Relaxed structures from a DFT study of an adlayer of MoCp on Mo/N-terminated β-Mo2N(001)

They can include metastable forms and reference structures, such as a clean host or a free molecule. Learned potentials proposed many of the starting structures, and made any amorphous part.

A slab (C20H20Mo76N36), relaxed in rev-vdW-DF2 with the first 72 atoms held:
152
Lattice="12.0037 0 0 -3.0009 9.0027 0 0 0 30" pbc="T T F"
Mo 1.511 1.5 6
Mo 7.512 1.5 6
Mo -1.49 4.501 6
Mo 4.511 4.501 6
Mo 1.51 7.502 6
Mo 7.512 7.502 6
N 0.01 0 6.094
N 6.012 0 6.094
N 3.011 3.001 6.094
N 9.013 3.001 6.094
N 0.01 6.002 6.094
N 6.012 6.002 6.094
Mo 4.511 1.5 6.189
Mo 10.513 1.5 6.189
Mo 1.511 4.501 6.189
Mo 7.512 4.501 6.189
Mo -1.49 7.502 6.189
Mo 4.511 7.502 6.189
Mo 3.011 0 7.997
Mo 9.013 0 7.997
Mo 0.01 3.001 7.997
Mo 6.012 3.001 7.997
Mo 3.011 6.002 7.997
Mo 9.013 6.002 7.997
N 1.511 1.5 8.091
N 7.512 1.5 8.091
N -1.49 4.501 8.091
N 4.511 4.501 8.091
N 1.51 7.502 8.091
N 7.512 7.502 8.091
Mo 0.01 0 8.185
Mo 6.012 0 8.185
Mo 3.011 3.001 8.185
Mo 9.013 3.001 8.185
Mo 0.01 6.002 8.185
Mo 6.012 6.002 8.185
Mo 4.511 1.5 9.993
Mo 10.513 1.5 9.993
Mo 1.511 4.501 9.993
Mo 7.512 4.501 9.993
Mo -1.49 7.502 9.993
Mo 4.511 7.502 9.993
N 3.011 0 10.088
N 9.013 0 10.088
N 0.01 3.001 10.088
N 6.012 3.001 10.088
N 3.011 6.002 10.088
N 9.013 6.002 10.088
Mo 1.511 1.5 10.182
Mo 7.512 1.5 10.182
Mo -1.49 4.501 10.182
Mo 4.511 4.501 10.182
Mo 1.51 7.502 10.182
Mo 7.512 7.502 10.182
Mo 0.01 0 11.99
Mo 6.012 0 11.99
Mo 3.011 3.001 11.99
Mo 9.013 3.001 11.99
Mo 0.01 6.002 11.99
Mo 6.012 6.002 11.99
N 4.511 1.5 12.084
N 10.513 1.5 12.084
N 1.511 4.501 12.084
N 7.512 4.501 12.084
N -1.49 7.502 12.084
N 4.511 7.502 12.084
Mo 3.011 0 12.178
Mo 9.013 0 12.178
Mo 0.01 3.001 12.178
Mo 6.012 3.001 12.178
Mo 3.011 6.002 12.178
Mo 9.013 6.002 12.178
N 0.011 0.003 14.039
N 6.012 0.003 14.039
Mo 4.468 4.54 13.991
Mo 10.47 4.539 13.991
Mo 1.556 1.441 14.053
Mo 7.558 1.441 14.052
N 3.013 3.007 14.05
N 9.015 3.007 14.05
N 0.016 6.01 14.058
N 6.018 6.01 14.058
Mo 1.5 7.54 14.147
Mo 7.502 7.54 14.146
Mo 1.559 4.56 14.234
Mo 7.561 4.561 14.234
Mo -1.486 7.471 14.235
Mo 4.516 7.471 14.235
Mo 4.468 1.459 14.252
Mo 10.47 1.459 14.252
N -1.445 4.486 16.023
N 4.557 4.487 16.023
Mo 3.002 5.952 16.044
Mo 9.004 5.952 16.044
Mo 3.092 0.061 16.061
Mo 9.094 0.061 16.061
Mo -0.008 2.945 16.093
Mo 2.992 2.896 16.114
Mo 5.993 2.945 16.094
Mo 8.994 2.896 16.115
Mo 0.065 6.04 16.093
Mo 6.066 6.04 16.092
Mo 2.975 8.995 16.093
Mo 8.977 8.995 16.093
N 1.519 1.438 16.174
N 7.521 1.438 16.172
N 1.522 7.471 16.357
N 7.524 7.471 16.357
Mo 4.723 1.841 17.885
Mo 10.723 1.839 17.884
Mo 4.3 4.643 17.996
Mo 10.303 4.643 17.997
H -2.465 8.301 18.039
H 3.54 8.303 18.041
C -0.015 0.097 18.595
C 5.991 0.101 18.597
H 2.18 6.666 18.683
H 8.187 6.668 18.685
H 1.611 1.636 18.842
H 7.617 1.64 18.836
C 0.624 1.27 19.127
C 6.63 1.275 19.125
H 6.997 8.148 19.115
H 1 8.152 19.125
C 2.882 6.019 19.184
C 8.889 6.02 19.186
C 1.728 8.944 19.28
C 7.724 8.939 19.274
H 1.657 4.159 19.363
H 7.662 4.163 19.366
H -1.264 7.268 19.501
H 4.731 7.269 19.5
C 2.586 4.683 19.58
C 8.592 4.685 19.583
C -1.786 6.324 19.623
C 4.209 6.325 19.622
C -0.257 1.835 20.086
C 5.752 1.842 20.084
C 4.595 1.012 20.188
C 10.589 1.006 20.184
C 3.715 4.177 20.28
C 9.72 4.177 20.281
C -1.271 5.176 20.286
C 4.726 5.177 20.286
H -0.054 2.726 20.671
H 5.955 2.735 20.667
H -0.282 5.097 20.733
H 5.714 5.1 20.734
H 3.734 1.171 20.833
H 9.726 1.164 20.827
H 3.761 3.215 20.767
H 9.765 3.215 20.769

A slab (C20H20Mo76N36), relaxed in rev-vdW-DF2 with the first 72 atoms held:
152
Lattice="12.0037 0 0 -3.0009 9.0027 0 0 0 30" pbc="T T F"
Mo 1.511 1.5 6
Mo 7.512 1.5 6
Mo -1.49 4.501 6
Mo 4.511 4.501 6
Mo 1.51 7.502 6
Mo 7.512 7.502 6
N 0.01 0 6.094
N 6.012 0 6.094
N 3.011 3.001 6.094
N 9.013 3.001 6.094
N 0.01 6.002 6.094
N 6.012 6.002 6.094
Mo 4.511 1.5 6.189
Mo 10.513 1.5 6.189
Mo 1.511 4.501 6.189
Mo 7.512 4.501 6.189
Mo -1.49 7.502 6.189
Mo 4.511 7.502 6.189
Mo 3.011 0 7.997
Mo 9.013 0 7.997
Mo 0.01 3.001 7.997
Mo 6.012 3.001 7.997
Mo 3.011 6.002 7.997
Mo 9.013 6.002 7.997
N 1.511 1.5 8.091
N 7.512 1.5 8.091
N -1.49 4.501 8.091
N 4.511 4.501 8.091
N 1.51 7.502 8.091
N 7.512 7.502 8.091
Mo 0.01 0 8.185
Mo 6.012 0 8.185
Mo 3.011 3.001 8.185
Mo 9.013 3.001 8.185
Mo 0.01 6.002 8.185
Mo 6.012 6.002 8.185
Mo 4.511 1.5 9.993
Mo 10.513 1.5 9.993
Mo 1.511 4.501 9.993
Mo 7.512 4.501 9.993
Mo -1.49 7.502 9.993
Mo 4.511 7.502 9.993
N 3.011 0 10.088
N 9.013 0 10.088
N 0.01 3.001 10.088
N 6.012 3.001 10.088
N 3.011 6.002 10.088
N 9.013 6.002 10.088
Mo 1.511 1.5 10.182
Mo 7.512 1.5 10.182
Mo -1.49 4.501 10.182
Mo 4.511 4.501 10.182
Mo 1.51 7.502 10.182
Mo 7.512 7.502 10.182
Mo 0.01 0 11.99
Mo 6.012 0 11.99
Mo 3.011 3.001 11.99
Mo 9.013 3.001 11.99
Mo 0.01 6.002 11.99
Mo 6.012 6.002 11.99
N 4.511 1.5 12.084
N 10.513 1.5 12.084
N 1.511 4.501 12.084
N 7.512 4.501 12.084
N -1.49 7.502 12.084
N 4.511 7.502 12.084
Mo 3.011 0 12.178
Mo 9.013 0 12.178
Mo 0.01 3.001 12.178
Mo 6.012 3.001 12.178
Mo 3.011 6.002 12.178
Mo 9.013 6.002 12.178
Mo 1.498 1.52 13.957
N 9.002 3.009 14.032
Mo 4.547 4.466 14.047
N 6.02 5.993 14.049
N 3.015 8.987 14.044
N -0.002 0.01 14.069
Mo 7.517 1.461 14.104
N 3.019 2.993 14.081
N 0 6.004 14.051
Mo 1.546 7.477 14.074
Mo 4.523 1.538 14.22
Mo 10.504 1.496 14.244
Mo 1.539 4.509 14.237
Mo 7.537 4.526 14.228
Mo -1.521 4.56 14.15
Mo -1.549 7.469 14.233
Mo 4.511 7.5 14.244
Mo 7.528 7.483 14.176
Mo 2.908 5.963 15.941
Mo 9.01 0.029 15.963
N 1.517 1.521 16.015
Mo 0.027 2.973 16
Mo 9.057 3 16.013
Mo 5.975 0.122 16.1
Mo 6.04 2.959 16.104
Mo 6.069 6.036 16.07
Mo 9.054 6.045 16.074
Mo -0.034 6.082 16.083
Mo 8.992 8.925 16.137
Mo 0.003 8.997 16.092
Mo 3.079 2.979 16.2
N 4.452 4.646 16.171
N 1.559 7.511 16.188
N 7.589 1.518 16.293
N -1.469 4.487 16.29
N 7.489 7.534 16.343
Mo -1.376 7.789 17.928
Mo 5.003 4.014 18.025
H 8.534 5.34 17.971
Mo 4.338 1.419 18.078
Mo 1.45 1.591 18.067
H 3.96 8.723 18.104
H 6.293 6.867 18.264
C 9.243 6.061 18.473
H -0.876 4.858 18.591
H 3.64 6.809 18.648
C 6.109 0.116 18.692
H 10.818 2.999 18.75
H 1.6 7.438 18.669
C 5.755 6.088 18.815
H 1.142 4.469 18.903
C -1.453 5.688 18.954
C 4.353 6.14 19.104
C 1.945 8.376 19.098
C -0.253 2.721 19.23
H 7.853 7.688 19.2
C 0.946 3.496 19.348
C 8.813 7.191 19.261
C 6.182 1.297 19.514
H 6.991 2.022 19.501
C 6.329 5.074 19.661
H 7.384 4.84 19.765
C -0.047 1.491 19.909
H 11.215 0.705 20.009
C -1.095 6.57 19.998
C 4.297 0.107 20.113
C 1.876 2.735 20.105
C 4.066 5.19 20.104
C -2.171 7.475 20.203
C 5.05 1.28 20.376
H 2.883 3.024 20.365
C 5.278 4.534 20.449
C 1.264 1.51 20.459
H 3.087 5.025 20.544
H -0.158 6.545 20.552
H 0.379 8.82 20.61
H -2.242 8.206 20.996
H 1.719 0.772 21.103
H 4.808 2.003 21.145
H 5.412 3.808 21.242

A slab (C20H20Mo76N36), relaxed in rev-vdW-DF2 with the first 72 atoms held:
152
Lattice="12.0037 0 0 -3.0009 9.0027 0 0 0 30" pbc="T T F"
Mo 1.511 1.5 6
Mo 7.512 1.5 6
Mo -1.49 4.501 6
Mo 4.511 4.501 6
Mo 1.51 7.502 6
Mo 7.512 7.502 6
N 0.01 0 6.094
N 6.012 0 6.094
N 3.011 3.001 6.094
N 9.013 3.001 6.094
N 0.01 6.002 6.094
N 6.012 6.002 6.094
Mo 4.511 1.5 6.189
Mo 10.513 1.5 6.189
Mo 1.511 4.501 6.189
Mo 7.512 4.501 6.189
Mo -1.49 7.502 6.189
Mo 4.511 7.502 6.189
Mo 3.011 0 7.997
Mo 9.013 0 7.997
Mo 0.01 3.001 7.997
Mo 6.012 3.001 7.997
Mo 3.011 6.002 7.997
Mo 9.013 6.002 7.997
N 1.511 1.5 8.091
N 7.512 1.5 8.091
N -1.49 4.501 8.091
N 4.511 4.501 8.091
N 1.51 7.502 8.091
N 7.512 7.502 8.091
Mo 0.01 0 8.185
Mo 6.012 0 8.185
Mo 3.011 3.001 8.185
Mo 9.013 3.001 8.185
Mo 0.01 6.002 8.185
Mo 6.012 6.002 8.185
Mo 4.511 1.5 9.993
Mo 10.513 1.5 9.993
Mo 1.511 4.501 9.993
Mo 7.512 4.501 9.993
Mo -1.49 7.502 9.993
Mo 4.511 7.502 9.993
N 3.011 0 10.088
N 9.013 0 10.088
N 0.01 3.001 10.088
N 6.012 3.001 10.088
N 3.011 6.002 10.088
N 9.013 6.002 10.088
Mo 1.511 1.5 10.182
Mo 7.512 1.5 10.182
Mo -1.49 4.501 10.182
Mo 4.511 4.501 10.182
Mo 1.51 7.502 10.182
Mo 7.512 7.502 10.182
Mo 0.01 0 11.99
Mo 6.012 0 11.99
Mo 3.011 3.001 11.99
Mo 9.013 3.001 11.99
Mo 0.01 6.002 11.99
Mo 6.012 6.002 11.99
N 4.511 1.5 12.084
N 10.513 1.5 12.084
N 1.511 4.501 12.084
N 7.512 4.501 12.084
N -1.49 7.502 12.084
N 4.511 7.502 12.084
Mo 3.011 0 12.178
Mo 9.013 0 12.178
Mo 0.01 3.001 12.178
Mo 6.012 3.001 12.178
Mo 3.011 6.002 12.178
Mo 9.013 6.002 12.178
Mo 1.496 1.52 13.932
N 9.003 2.997 14.04
Mo 4.5 4.497 13.962
Mo 1.546 7.478 14.043
N 3.014 8.983 14.042
N 0.008 0.005 14.062
N 3.008 2.987 14.077
Mo 10.48 4.558 14.149
N 0.002 6.003 14.05
N 6.019 5.979 14.081
Mo 4.546 1.549 14.226
Mo 7.498 1.465 14.15
Mo 10.498 1.491 14.248
Mo 1.534 4.495 14.232
Mo 7.538 4.521 14.233
Mo -1.534 7.463 14.233
Mo 4.54 7.492 14.247
Mo 7.543 7.491 14.165
Mo 9.016 0 15.97
N 1.52 1.472 15.981
Mo 0.017 2.938 16.014
Mo 9.043 3.004 16.018
N 4.55 4.453 15.999
Mo 2.99 5.94 16.048
Mo 5.994 0.11 16.105
Mo 5.982 2.946 16.073
Mo 6.06 6.028 16.12
Mo 9.069 6.025 16.082
Mo 0.002 6.065 16.08
Mo 8.968 8.902 16.118
Mo 0.02 8.995 16.101
Mo 3.048 2.975 16.193
N 1.605 7.466 16.166
N 7.604 1.504 16.311
N -1.447 4.471 16.29
N 7.473 7.49 16.387
H 8.655 5.254 17.943
Mo -1.365 7.782 17.9
Mo 1.413 1.582 18.028
Mo 4.372 1.57 17.972
Mo 4.659 4.744 17.988
H 3.813 8.572 17.977
C 9.316 6.036 18.433
C 6.014 0.118 18.543
H 1.395 7.562 18.643
H 10.839 3.099 18.7
H -0.75 4.928 18.67
H 5.676 7.561 18.744
H 1.247 4.446 18.88
C -1.385 5.735 18.981
H 7.831 7.626 19.036
C 1.807 8.496 19.02
H 7.099 1.965 19.247
C -0.248 2.767 19.177
C 5.378 6.623 19.207
C 8.802 7.167 19.173
C 6.244 1.3 19.335
C 0.986 3.483 19.318
H 7.301 5.472 19.423
C 6.237 5.547 19.578
H 3.186 6.919 19.607
C 4.063 6.293 19.658
C -0.11 1.518 19.841
H 11.116 0.763 19.917
C -1.122 6.653 20.026
C 4.29 0.299 20.054
C 1.868 2.663 20.069
C 5.468 4.577 20.25
C -2.251 7.503 20.163
C 5.162 1.398 20.256
H 2.895 2.879 20.321
C 4.124 5.034 20.309
C 1.191 1.47 20.409
H 3.383 0.103 20.61
H -0.215 6.686 20.627
H 5.889 3.681 20.681
H 3.294 4.577 20.831
H -2.405 8.232 20.944
H 5.02 2.137 21.035
H 1.602 0.711 21.056

A slab (C25H25Mo77N36), relaxed in rev-vdW-DF2 with the first 72 atoms held:
163
Lattice="12.0037 0 0 -3.0009 9.0027 0 0 0 30" pbc="T T F"
Mo 1.511 1.5 6
Mo 7.512 1.5 6
Mo -1.49 4.501 6
Mo 4.511 4.501 6
Mo 1.51 7.502 6
Mo 7.512 7.502 6
N 0.01 0 6.094
N 6.012 0 6.094
N 3.011 3.001 6.094
N 9.013 3.001 6.094
N 0.01 6.002 6.094
N 6.012 6.002 6.094
Mo 4.511 1.5 6.189
Mo 10.513 1.5 6.189
Mo 1.511 4.501 6.189
Mo 7.512 4.501 6.189
Mo -1.49 7.502 6.189
Mo 4.511 7.502 6.189
Mo 3.011 0 7.997
Mo 9.013 0 7.997
Mo 0.01 3.001 7.997
Mo 6.012 3.001 7.997
Mo 3.011 6.002 7.997
Mo 9.013 6.002 7.997
N 1.511 1.5 8.091
N 7.512 1.5 8.091
N -1.49 4.501 8.091
N 4.511 4.501 8.091
N 1.51 7.502 8.091
N 7.512 7.502 8.091
Mo 0.01 0 8.185
Mo 6.012 0 8.185
Mo 3.011 3.001 8.185
Mo 9.013 3.001 8.185
Mo 0.01 6.002 8.185
Mo 6.012 6.002 8.185
Mo 4.511 1.5 9.993
Mo 10.513 1.5 9.993
Mo 1.511 4.501 9.993
Mo 7.512 4.501 9.993
Mo -1.49 7.502 9.993
Mo 4.511 7.502 9.993
N 3.011 0 10.088
N 9.013 0 10.088
N 0.01 3.001 10.088
N 6.012 3.001 10.088
N 3.011 6.002 10.088
N 9.013 6.002 10.088
Mo 1.511 1.5 10.182
Mo 7.512 1.5 10.182
Mo -1.49 4.501 10.182
Mo 4.511 4.501 10.182
Mo 1.51 7.502 10.182
Mo 7.512 7.502 10.182
Mo 0.01 0 11.99
Mo 6.012 0 11.99
Mo 3.011 3.001 11.99
Mo 9.013 3.001 11.99
Mo 0.01 6.002 11.99
Mo 6.012 6.002 11.99
N 4.511 1.5 12.084
N 10.513 1.5 12.084
N 1.511 4.501 12.084
N 7.512 4.501 12.084
N -1.49 7.502 12.084
N 4.511 7.502 12.084
Mo 3.011 0 12.178
Mo 9.013 0 12.178
Mo 0.01 3.001 12.178
Mo 6.012 3.001 12.178
Mo 3.011 6.002 12.178
Mo 9.013 6.002 12.178
Mo 7.515 1.506 13.925
N 0.028 0.003 14.034
Mo 1.491 1.539 14.025
N 3.008 3.019 14.042
N 6.008 6.02 14.036
Mo 1.527 7.504 13.953
N 6.016 0.016 14.052
N 9.002 2.996 14.112
Mo 4.463 4.527 14.112
N 0.006 6.004 14.073
Mo 7.59 7.449 14.078
Mo 4.492 1.458 14.205
Mo 10.519 1.514 14.23
Mo 7.544 4.543 14.221
Mo 10.477 4.5 14.198
Mo 1.527 4.554 14.23
Mo -1.513 7.464 14.212
Mo 4.439 7.453 14.201
Mo 3.073 0.089 16.015
N 7.515 1.494 16.027
Mo 2.994 6.049 16.012
N 1.499 7.518 15.988
Mo 11.883 0.023 16.081
Mo 9.055 0.051 16.076
N 1.536 1.506 16.083
Mo -0.034 2.916 16.08
Mo 3.157 2.965 16.109
Mo 6.033 2.969 16.08
Mo 6.008 5.898 16.072
Mo -0.058 5.989 16.109
Mo 8.929 5.952 16.084
Mo 5.984 0.008 16.151
Mo 9.077 3.101 16.206
N 7.471 7.458 16.159
N 4.454 4.558 16.254
N -1.462 4.542 16.388
Mo 10.299 1.308 17.836
H 1.131 0.141 17.936
Mo 4.736 1.377 17.932
H 0.922 2.92 17.95
H 2.507 3.496 17.92
Mo 7.245 4.346 17.938
H 9.361 6.698 18.006
Mo 1.197 7.395 17.975
Mo 7.465 1.495 18.12
C 0.335 0.736 18.447
H 6.75 7.374 18.404
C 0.235 2.207 18.457
C 8.584 6.049 18.498
C 3.316 3.01 18.559
H -0.648 5.103 18.593
H 4.511 4.888 18.77
C 7.239 6.497 18.825
C -0.031 5.829 19.105
H 4.062 7.713 19.084
C 4.159 3.974 19.246
H 9.81 4.396 19.449
H 1.914 4.728 19.384
C 8.898 4.97 19.412
H 2.254 1.208 19.452
C 1.318 5.62 19.531
H -1.429 7.552 19.502
C 4.217 8.693 19.527
C 11.694 0.283 19.646
C 2.969 2.011 19.564
C -0.446 7.109 19.595
C -0.408 2.581 19.684
H 5.11 0.436 19.812
C 6.192 0.666 19.793
C 8.45 0.261 19.93
C 6.776 5.714 19.909
H 8.583 8.25 19.958
H 6.391 8.734 19.955
H -0.531 3.591 20.059
C 7.784 4.786 20.267
C 1.73 6.762 20.262
C 0.644 7.677 20.306
C 11.276 1.409 20.385
C 8.195 1.58 20.424
C 6.807 1.815 20.377
H 5.799 5.811 20.375
C 4.215 3.634 20.605
H 6.267 2.687 20.712
H 2.703 6.898 20.726
H 8.938 2.281 20.781
C 3.512 2.429 20.796
H 0.615 8.624 20.836
H 7.724 4.078 21.086
H 10.774 1.364 21.349
H 4.73 4.189 21.389
H 3.414 1.894 21.741

A slab (C25H25Mo77N36), relaxed in rev-vdW-DF2 with the first 72 atoms held:
163
Lattice="12.0037 0 0 -3.0009 9.0027 0 0 0 30" pbc="T T F"
Mo 1.511 1.5 6
Mo 7.512 1.5 6
Mo -1.49 4.501 6
Mo 4.511 4.501 6
Mo 1.51 7.502 6
Mo 7.512 7.502 6
N 0.01 0 6.094
N 6.012 0 6.094
N 3.011 3.001 6.094
N 9.013 3.001 6.094
N 0.01 6.002 6.094
N 6.012 6.002 6.094
Mo 4.511 1.5 6.189
Mo 10.513 1.5 6.189
Mo 1.511 4.501 6.189
Mo 7.512 4.501 6.189
Mo -1.49 7.502 6.189
Mo 4.511 7.502 6.189
Mo 3.011 0 7.997
Mo 9.013 0 7.997
Mo 0.01 3.001 7.997
Mo 6.012 3.001 7.997
Mo 3.011 6.002 7.997
Mo 9.013 6.002 7.997
N 1.511 1.5 8.091
N 7.512 1.5 8.091
N -1.49 4.501 8.091
N 4.511 4.501 8.091
N 1.51 7.502 8.091
N 7.512 7.502 8.091
Mo 0.01 0 8.185
Mo 6.012 0 8.185
Mo 3.011 3.001 8.185
Mo 9.013 3.001 8.185
Mo 0.01 6.002 8.185
Mo 6.012 6.002 8.185
Mo 4.511 1.5 9.993
Mo 10.513 1.5 9.993
Mo 1.511 4.501 9.993
Mo 7.512 4.501 9.993
Mo -1.49 7.502 9.993
Mo 4.511 7.502 9.993
N 3.011 0 10.088
N 9.013 0 10.088
N 0.01 3.001 10.088
N 6.012 3.001 10.088
N 3.011 6.002 10.088
N 9.013 6.002 10.088
Mo 1.511 1.5 10.182
Mo 7.512 1.5 10.182
Mo -1.49 4.501 10.182
Mo 4.511 4.501 10.182
Mo 1.51 7.502 10.182
Mo 7.512 7.502 10.182
Mo 0.01 0 11.99
Mo 6.012 0 11.99
Mo 3.011 3.001 11.99
Mo 9.013 3.001 11.99
Mo 0.01 6.002 11.99
Mo 6.012 6.002 11.99
N 4.511 1.5 12.084
N 10.513 1.5 12.084
N 1.511 4.501 12.084
N 7.512 4.501 12.084
N -1.49 7.502 12.084
N 4.511 7.502 12.084
Mo 3.011 0 12.178
Mo 9.013 0 12.178
Mo 0.01 3.001 12.178
Mo 6.012 3.001 12.178
Mo 3.011 6.002 12.178
Mo 9.013 6.002 12.178
Mo 7.514 1.507 13.925
N 0.027 0.005 14.034
Mo 1.49 1.541 14.024
N 3.006 3.021 14.042
N 6.007 6.022 14.036
Mo 1.527 7.504 13.952
N 6.014 0.018 14.052
N 9 2.998 14.112
Mo 4.461 4.528 14.111
N 0.005 6.006 14.073
Mo 7.589 7.451 14.077
Mo 4.491 1.46 14.205
Mo 10.517 1.517 14.23
Mo 7.543 4.545 14.221
Mo 10.475 4.503 14.199
Mo 1.526 4.556 14.23
Mo -1.514 7.465 14.212
Mo 4.438 7.455 14.201
Mo 3.071 0.091 16.015
N 7.512 1.497 16.027
Mo 2.992 6.051 16.012
N 1.497 7.521 15.987
Mo 11.882 0.027 16.08
Mo 9.052 0.054 16.074
N 1.534 1.51 16.083
Mo -0.036 2.92 16.08
Mo 3.154 2.967 16.108
Mo 6.03 2.972 16.08
Mo 6.006 5.902 16.071
Mo -0.06 5.991 16.11
Mo 8.927 5.955 16.085
Mo 5.983 0.01 16.151
Mo 9.074 3.105 16.206
N 7.469 7.462 16.157
N 4.452 4.561 16.252
N -1.464 4.545 16.39
Mo 10.295 1.312 17.835
H 1.127 0.149 17.936
Mo 4.732 1.381 17.928
H 0.915 2.931 17.949
H 2.498 3.497 17.916
Mo 7.24 4.353 17.938
H 9.352 6.706 18.01
Mo 1.195 7.398 17.974
Mo 7.46 1.502 18.119
C 0.331 0.744 18.446
H 6.738 7.386 18.39
C 0.229 2.216 18.455
C 8.571 6.06 18.501
C 3.309 3.015 18.556
H -0.667 5.118 18.593
H 4.496 4.897 18.765
C 7.224 6.51 18.816
C -0.044 5.84 19.104
H 4.057 7.724 19.093
C 4.147 3.984 19.243
H 2.252 1.211 19.45
H 1.895 4.729 19.383
C 8.88 4.988 19.424
H 9.793 4.416 19.473
C 1.304 5.624 19.53
H -1.432 7.572 19.5
C 4.211 8.705 19.533
C 11.686 0.291 19.644
C 2.963 2.017 19.562
C -0.451 7.124 19.593
C -0.42 2.59 19.678
H 5.103 0.448 19.813
C 6.185 0.678 19.793
C 8.443 0.276 19.934
C 6.753 5.732 19.9
H 8.575 8.259 19.956
H 6.384 8.75 19.96
H -0.546 3.6 20.051
C 7.759 4.806 20.271
C 1.723 6.764 20.26
C 0.642 7.685 20.304
C 11.264 1.418 20.38
C 8.186 1.597 20.423
C 6.797 1.83 20.374
H 5.773 5.83 20.358
C 4.202 3.647 20.602
H 6.255 2.702 20.704
H 2.696 6.896 20.724
H 8.927 2.302 20.777
C 3.504 2.439 20.794
H 0.618 8.632 20.834
H 7.693 4.103 21.093
H 10.759 1.374 21.342
H 4.713 4.205 21.386
H 3.406 1.905 21.74

A slab (C25H25Mo77N36), relaxed in rev-vdW-DF2 with the first 72 atoms held:
163
Lattice="12.0037 0 0 -3.0009 9.0027 0 0 0 30" pbc="T T F"
Mo 1.511 1.5 6
Mo 7.512 1.5 6
Mo -1.49 4.501 6
Mo 4.511 4.501 6
Mo 1.51 7.502 6
Mo 7.512 7.502 6
N 0.01 0 6.094
N 6.012 0 6.094
N 3.011 3.001 6.094
N 9.013 3.001 6.094
N 0.01 6.002 6.094
N 6.012 6.002 6.094
Mo 4.511 1.5 6.189
Mo 10.513 1.5 6.189
Mo 1.511 4.501 6.189
Mo 7.512 4.501 6.189
Mo -1.49 7.502 6.189
Mo 4.511 7.502 6.189
Mo 3.011 0 7.997
Mo 9.013 0 7.997
Mo 0.01 3.001 7.997
Mo 6.012 3.001 7.997
Mo 3.011 6.002 7.997
Mo 9.013 6.002 7.997
N 1.511 1.5 8.091
N 7.512 1.5 8.091
N -1.49 4.501 8.091
N 4.511 4.501 8.091
N 1.51 7.502 8.091
N 7.512 7.502 8.091
Mo 0.01 0 8.185
Mo 6.012 0 8.185
Mo 3.011 3.001 8.185
Mo 9.013 3.001 8.185
Mo 0.01 6.002 8.185
Mo 6.012 6.002 8.185
Mo 4.511 1.5 9.993
Mo 10.513 1.5 9.993
Mo 1.511 4.501 9.993
Mo 7.512 4.501 9.993
Mo -1.49 7.502 9.993
Mo 4.511 7.502 9.993
N 3.011 0 10.088
N 9.013 0 10.088
N 0.01 3.001 10.088
N 6.012 3.001 10.088
N 3.011 6.002 10.088
N 9.013 6.002 10.088
Mo 1.511 1.5 10.182
Mo 7.512 1.5 10.182
Mo -1.49 4.501 10.182
Mo 4.511 4.501 10.182
Mo 1.51 7.502 10.182
Mo 7.512 7.502 10.182
Mo 0.01 0 11.99
Mo 6.012 0 11.99
Mo 3.011 3.001 11.99
Mo 9.013 3.001 11.99
Mo 0.01 6.002 11.99
Mo 6.012 6.002 11.99
N 4.511 1.5 12.084
N 10.513 1.5 12.084
N 1.511 4.501 12.084
N 7.512 4.501 12.084
N -1.49 7.502 12.084
N 4.511 7.502 12.084
Mo 3.011 0 12.178
Mo 9.013 0 12.178
Mo 0.01 3.001 12.178
Mo 6.012 3.001 12.178
Mo 3.011 6.002 12.178
Mo 9.013 6.002 12.178
Mo 7.513 1.506 13.934
Mo 1.481 1.542 14.004
N 3.002 3.012 14.031
N 0.009 5.991 14.038
N 6.008 6.02 14.032
Mo 1.497 7.524 14.044
N -2.963 8.994 14.043
N 6.007 0.009 14.089
N 9.015 2.992 14.109
Mo 4.465 4.52 14.104
Mo 7.592 7.45 14.097
Mo 4.518 1.474 14.213
Mo 10.517 1.501 14.216
Mo 1.543 4.544 14.228
Mo 7.549 4.532 14.203
Mo 10.495 4.513 14.186
Mo 4.418 7.438 14.199
Mo -1.502 7.462 14.216
Mo 3.088 6.034 15.944
Mo 9.014 0.012 16.026
N 7.487 1.446 16.036
Mo 11.868 0.009 16.093
Mo 2.994 0.06 16.056
N 1.519 1.504 16.08
Mo -0.036 2.911 16.062
Mo 3.138 2.965 16.083
Mo 6.048 2.979 16.051
Mo 6.053 5.886 16.062
Mo 8.95 5.94 16.057
Mo -0.051 6.01 16.054
Mo 5.925 0.047 16.226
Mo 9.078 3.071 16.209
N 4.496 4.525 16.219
N 1.579 7.366 16.174
N 7.481 7.445 16.188
N -1.465 4.525 16.337
Mo 10.188 1.342 17.744
H 0.796 2.874 17.873
H 2.31 3.583 17.921
Mo 7.334 4.292 17.933
H 9.415 6.692 17.933
H 0.997 0.157 17.955
Mo 0.966 8.033 18.006
Mo 4.754 1.696 18.087
Mo 7.549 1.429 18.153
H -0.344 5.218 18.333
C 8.683 6.004 18.448
H 6.806 7.245 18.444
C 0.234 0.745 18.547
C 0.144 2.213 18.504
C 3.102 3.117 18.561
H 4.59 4.805 18.585
C 0.156 6.015 18.889
C 7.357 6.414 18.864
C 4.231 3.875 19.023
H 4.486 7.58 19.049
H 2.263 5.237 19.06
H 10.021 4.381 19.287
C 9.079 4.912 19.31
C 1.514 5.965 19.343
H 2.13 1.281 19.474
C 2.927 2.006 19.468
H -1.532 7.354 19.539
C 4.657 8.553 19.505
H 6.887 8.764 19.478
C 8.917 0.227 19.63
C -0.482 7.103 19.576
C -0.11 2.67 19.835
C 0.015 0.385 19.928
C 6.968 5.59 19.948
C 6.682 0.388 20.108
C 4.755 3.215 20.147
H -0.157 3.71 20.149
H 5.634 0.161 20.217
C 8.02 4.677 20.224
C 8.698 1.466 20.309
C 1.702 6.989 20.289
H 8.968 8.373 20.322
C 3.97 2.073 20.419
C 0.485 7.713 20.419
H 6.016 5.656 20.47
C 7.324 1.559 20.585
H 9.465 2.177 20.591
C -0.178 1.549 20.682
H 5.6 3.562 20.722
H 2.628 7.173 20.826
H 8.035 3.952 21.029
H 0.279 8.524 21.11
H 6.847 2.341 21.154
H 4.124 1.392 21.251
H -0.38 1.576 21.753
